Relaxed structures: MgScRhIn3

In MgScRhIn3, one Sc atom in 4 was replaced by La, Hf or Ta. All runs used one cell of 24 atoms, in which the atoms and the lattice relaxed.

MgScRhIn3 (Pmma), relaxed in r2SCAN:
{"group": "Pmma", "cell": {"a": 8.782, "b": 3.791, "c": 7.415}, "sites": [["In", "2f", 0.25, 0.5, 0.0807], ["In", "4j", 0.0488, 0.5, 0.6845], ["Mg", "2a", 0, 0, 0], ["Rh", "2e", 0.25, 0, 0.8014], ["Sc", "2e", 0.25, 0, 0.4204]]}

MgScRhIn3 (Pmma), relaxed in PBEsol:
{"group": "Pmma", "cell": {"a": 8.78, "b": 3.693, "c": 7.439}, "sites": [["In", "2f", 0.25, 0.5, 0.0854], ["In", "4j", 0.0475, 0.5, 0.683], ["Mg", "2a", 0, 0, 0], ["Rh", "2e", 0.25, 0, 0.8044], ["Sc", "2e", 0.25, 0, 0.4234]]}

MgScRhIn3 (Pmma), relaxed in HSE06:
{"group": "Pmma", "cell": {"a": 8.782, "b": 3.785, "c": 7.415}, "sites": [["In", "2f", 0.25, 0.5, 0.0808], ["In", "4j", 0.0493, 0.5, 0.6848], ["Mg", "2a", 0, 0, 0], ["Rh", "2e", 0.25, 0, 0.8027], ["Sc", "2e", 0.25, 0, 0.4212]]}

MgScRhIn3 (Pmma), relaxed in HISS:
{"group": "Pmma", "cell": {"a": 8.746, "b": 3.782, "c": 7.382}, "sites": [["In", "2f", 0.25, 0.5, 0.0796], ["In", "4j", 0.0491, 0.5, 0.6851], ["Mg", "2a", 0, 0, 0], ["Rh", "2e", 0.25, 0, 0.8021], ["Sc", "2e", 0.25, 0, 0.4204]]}

La substituting for Sc in MgScRhIn3 (Pmma), 1 in 4, relaxed in r2SCAN:
24
Lattice="0 8.4001 0 0 -4.2001 -7.2058 -8.4448 0 0" pbc="T T T"
Mg -4.195 4.2 -7.2
Mg -0.027 4.2 -7.2
In -6.334 -2.034 -6.775
In -6.334 2.034 -6.775
Rh -2.111 0 -5.692
Rh -2.111 4.2 -5.606
In -3.742 -2.048 -4.962
In -0.48 -2.048 -4.962
In -3.742 2.048 -4.962
In -0.48 2.048 -4.962
La -6.334 4.2 -4.326
Sc -6.334 0 -4.23
Sc -2.111 4.2 -2.958
Sc -2.111 0 -2.931
In -8.024 2.064 -2.216
In -4.643 2.064 -2.216
In -8.024 6.336 -2.216
In -4.643 6.336 -2.216
Rh -6.334 0 -1.492
Rh -6.334 4.2 -1.486
In -2.111 2.081 -0.494
In -2.111 6.319 -0.494
Mg -4.177 4.2 -0.048
Mg -0.045 4.2 -0.048

La substituting for Sc in MgScRhIn3 (Pmma), 1 in 4, relaxed in PBEsol:
24
Lattice="0 8.0596 0 0 -4.0298 -7.2623 -8.5328 0 0" pbc="T T T"
Mg -4.261 4.03 -7.218
Mg -0.006 4.03 -7.218
In -6.4 -1.935 -6.795
In -6.4 1.935 -6.795
Rh -2.133 0 -5.804
Rh -2.133 4.03 -5.686
In -3.798 -1.951 -4.983
In -0.469 -1.951 -4.983
In -3.798 1.951 -4.983
In -0.469 1.951 -4.983
La -6.4 4.03 -4.342
Sc -6.4 0 -4.238
Sc -2.133 0 -2.988
Sc -2.133 4.03 -3.003
In -8.125 1.967 -2.249
In -4.675 1.967 -2.249
In -8.125 6.093 -2.249
In -4.675 6.093 -2.249
Rh -6.4 4.03 -1.497
Rh -6.4 0 -1.447
In -2.133 1.981 -0.526
In -2.133 6.079 -0.526
Mg -4.222 4.03 -0.068
Mg -0.045 4.03 -0.068

La substituting for Sc in MgScRhIn3 (Pmma), 1 in 4, relaxed in HSE06:
24
Lattice="0 8.3287 0 0 -4.1643 -7.2249 -8.4758 0 0" pbc="T T T"
Mg -4.219 4.164 -7.21
Mg -0.019 4.164 -7.21
In -6.357 -2.012 -6.781
In -6.357 2.012 -6.781
Rh -2.119 0 -5.732
Rh -2.119 4.164 -5.645
In -3.757 -2.028 -4.976
In -0.481 -2.028 -4.976
In -3.757 2.028 -4.976
In -0.481 2.028 -4.976
La -6.357 4.164 -4.34
Sc -6.357 0 -4.211
Sc -2.119 0 -2.961
Sc -2.119 4.164 -2.991
In -8.05 2.05 -2.222
In -4.664 2.05 -2.222
In -8.05 6.279 -2.222
In -4.664 6.279 -2.222
Rh -6.357 0 -1.475
Rh -6.357 4.164 -1.464
In -2.119 2.061 -0.503
In -2.119 6.267 -0.503
Mg -4.192 4.164 -0.05
Mg -0.046 4.164 -0.05

Hf substituting for Sc in MgScRhIn3 (Pmma), 1 in 4, relaxed in r2SCAN:
24
Lattice="0 7.5017 0 0 -3.7509 -7.4421 -8.7825 0 0" pbc="T T T"
Mg -8.772 0 -7.421
Mg -4.402 0 -7.421
In -6.587 -1.897 -6.827
In -6.587 1.897 -6.827
Rh -2.196 3.751 -6
Rh -2.196 0 -5.944
In -3.982 -1.903 -5.089
In -0.41 -1.903 -5.089
In -3.982 1.903 -5.089
In -0.41 1.903 -5.089
Sc -6.587 0 -4.302
Hf -6.587 3.751 -4.265
Sc -2.196 3.751 -3.154
Sc -2.196 0 -3.143
In -8.364 1.871 -2.353
In -4.81 1.871 -2.353
In -8.364 5.631 -2.353
In -4.81 5.631 -2.353
Rh -6.587 0 -1.479
Rh -6.587 3.751 -1.495
In -2.196 1.894 -0.614
In -2.196 5.607 -0.614
Mg -4.386 0 -0.016
Mg -0.005 0 -0.016

Hf substituting for Sc in MgScRhIn3 (Pmma), 1 in 4, relaxed in PBEsol:
24
Lattice="0 7.3262 0 0 -3.6631 -7.4556 -8.7779 0 0" pbc="T T T"
Mg -8.769 0 -7.438
Mg -4.398 0 -7.438
In -6.583 -1.85 -6.809
In -6.583 1.85 -6.809
Rh -2.194 0 -5.977
Rh -2.194 3.663 -6.023
In -3.99 -1.855 -5.089
In -0.399 -1.855 -5.089
In -3.99 1.855 -5.089
In -0.399 1.855 -5.089
Sc -6.583 0 -4.29
Hf -6.583 3.663 -4.254
Sc -2.194 0 -3.171
Sc -2.194 3.663 -3.179
In -8.37 1.825 -2.367
In -4.796 1.825 -2.367
In -8.37 5.501 -2.367
In -4.796 5.501 -2.367
Rh -6.583 0 -1.458
Rh -6.583 3.663 -1.476
In -2.194 1.848 -0.646
In -2.194 5.478 -0.646
Mg -4.383 0 -0.015
Mg -0.006 0 -0.015

Hf substituting for Sc in MgScRhIn3 (Pmma), 1 in 4, relaxed in HSE06:
24
Lattice="0 7.5024 0 0 -3.7512 -7.4366 -8.7768 0 0" pbc="T T T"
Mg -8.768 0 -7.417
Mg -4.397 0 -7.417
In -6.583 -1.894 -6.826
In -6.583 1.894 -6.826
Rh -2.194 3.751 -6.001
Rh -2.194 0 -5.947
In -3.973 -1.901 -5.087
In -0.416 -1.901 -5.087
In -3.973 1.901 -5.087
In -0.416 1.901 -5.087
Sc -6.583 0 -4.29
Hf -6.583 3.751 -4.269
Sc -2.194 3.751 -3.154
Sc -2.194 0 -3.143
In -8.352 1.874 -2.348
In -4.813 1.874 -2.348
In -8.352 5.629 -2.348
In -4.813 5.629 -2.348
Rh -6.583 0 -1.472
Rh -6.583 3.751 -1.481
In -2.194 1.894 -0.611
In -2.194 5.609 -0.611
Mg -4.383 0 -0.016
Mg -0.005 0 -0.016

Ta substituting for Sc in MgScRhIn3 (Pmma), 1 in 4, relaxed in r2SCAN:
24
Lattice="0 6.7627 0 0 -3.3813 -7.787 -9.0442 0 0" pbc="T T T"
Mg -9.01 0 -7.747
Mg -4.556 0 -7.747
In -6.783 -1.757 -6.959
In -6.783 1.757 -6.959
Rh -2.261 3.381 -6.368
Rh -2.261 0 -6.273
In -4.206 -1.753 -5.309
In -0.316 -1.753 -5.309
In -4.206 1.753 -5.309
In -0.316 1.753 -5.309
Sc -6.783 0 -4.371
Ta -6.783 3.381 -4.257
Sc -2.261 0 -3.468
Sc -2.261 3.381 -3.44
In -8.666 1.678 -2.503
In -4.901 1.678 -2.503
In -8.666 5.084 -2.503
In -4.901 5.084 -2.503
Rh -6.783 3.381 -1.487
Rh -6.783 0 -1.421
In -2.261 1.727 -0.793
In -2.261 5.035 -0.793
Mg -4.495 0 -0.056
Mg -0.027 0 -0.056

Ta substituting for Sc in MgScRhIn3 (Pmma), 1 in 4, relaxed in PBEsol:
24
Lattice="0 6.6238 0 0 -3.3119 -7.787 -9.0184 0 0" pbc="T T T"
Mg -8.997 0 -7.759
Mg -4.531 0 -7.759
In -6.764 -1.704 -6.933
In -6.764 1.704 -6.933
Rh -2.255 3.312 -6.366
Rh -2.255 0 -6.295
In -4.205 -1.706 -5.299
In -0.305 -1.706 -5.299
In -4.205 1.706 -5.299
In -0.305 1.706 -5.299
Sc -6.764 0 -4.347
Ta -6.764 3.312 -4.265
Sc -2.255 0 -3.486
Sc -2.255 3.312 -3.456
In -8.651 1.646 -2.51
In -4.877 1.646 -2.51
In -8.651 4.977 -2.51
In -4.877 4.977 -2.51
Rh -6.764 3.312 -1.461
Rh -6.764 0 -1.403
In -2.255 1.68 -0.827
In -2.255 4.944 -0.827
Mg -4.488 0 -0.044
Mg -0.021 0 -0.044

Ta substituting for Sc in MgScRhIn3 (Pmma), 1 in 4, relaxed in HSE06:
24
Lattice="0 6.8645 0 0 -3.4323 -7.7248 -9.0001 0 0" pbc="T T T"
Mg -8.958 0 -7.67
Mg -4.542 0 -7.67
In -6.75 -1.798 -6.928
In -6.75 1.798 -6.928
Rh -2.25 3.432 -6.331
Rh -2.25 0 -6.202
In -4.169 -1.789 -5.274
In -0.331 -1.789 -5.274
In -4.169 1.789 -5.274
In -0.331 1.789 -5.274
Sc -6.75 0 -4.354
Ta -6.75 3.432 -4.239
Sc -2.25 0 -3.41
Sc -2.25 3.432 -3.393
In -8.599 1.71 -2.481
In -4.901 1.71 -2.481
In -8.599 5.154 -2.481
In -4.901 5.154 -2.481
Rh -6.75 3.432 -1.461
Rh -6.75 0 -1.43
In -2.25 1.767 -0.761
In -2.25 5.098 -0.761
Mg -4.47 0 -0.071
Mg -0.03 0 -0.071

Ta substituting for Sc in MgScRhIn3 (Pmma), 1 in 4, relaxed in HISS:
24
Lattice="0 6.8362 0 0 -3.4181 -7.6962 -8.9788 0 0" pbc="T T T"
Mg -8.933 0 -7.639
Mg -4.535 0 -7.639
In -6.734 -1.793 -6.905
In -6.734 1.793 -6.905
Rh -2.245 3.418 -6.31
Rh -2.245 0 -6.172
In -4.162 -1.784 -5.256
In -0.327 -1.784 -5.256
In -4.162 1.784 -5.256
In -0.327 1.784 -5.256
Sc -6.734 0 -4.338
Ta -6.734 3.418 -4.22
Sc -2.245 0 -3.387
Sc -2.245 3.418 -3.387
In -8.583 1.702 -2.471
In -4.885 1.702 -2.471
In -8.583 5.134 -2.471
In -4.885 5.134 -2.471
Rh -6.734 3.418 -1.464
Rh -6.734 0 -1.43
In -2.245 1.765 -0.754
In -2.245 5.071 -0.754
Mg -4.459 0 -0.072
Mg -0.03 0 -0.072
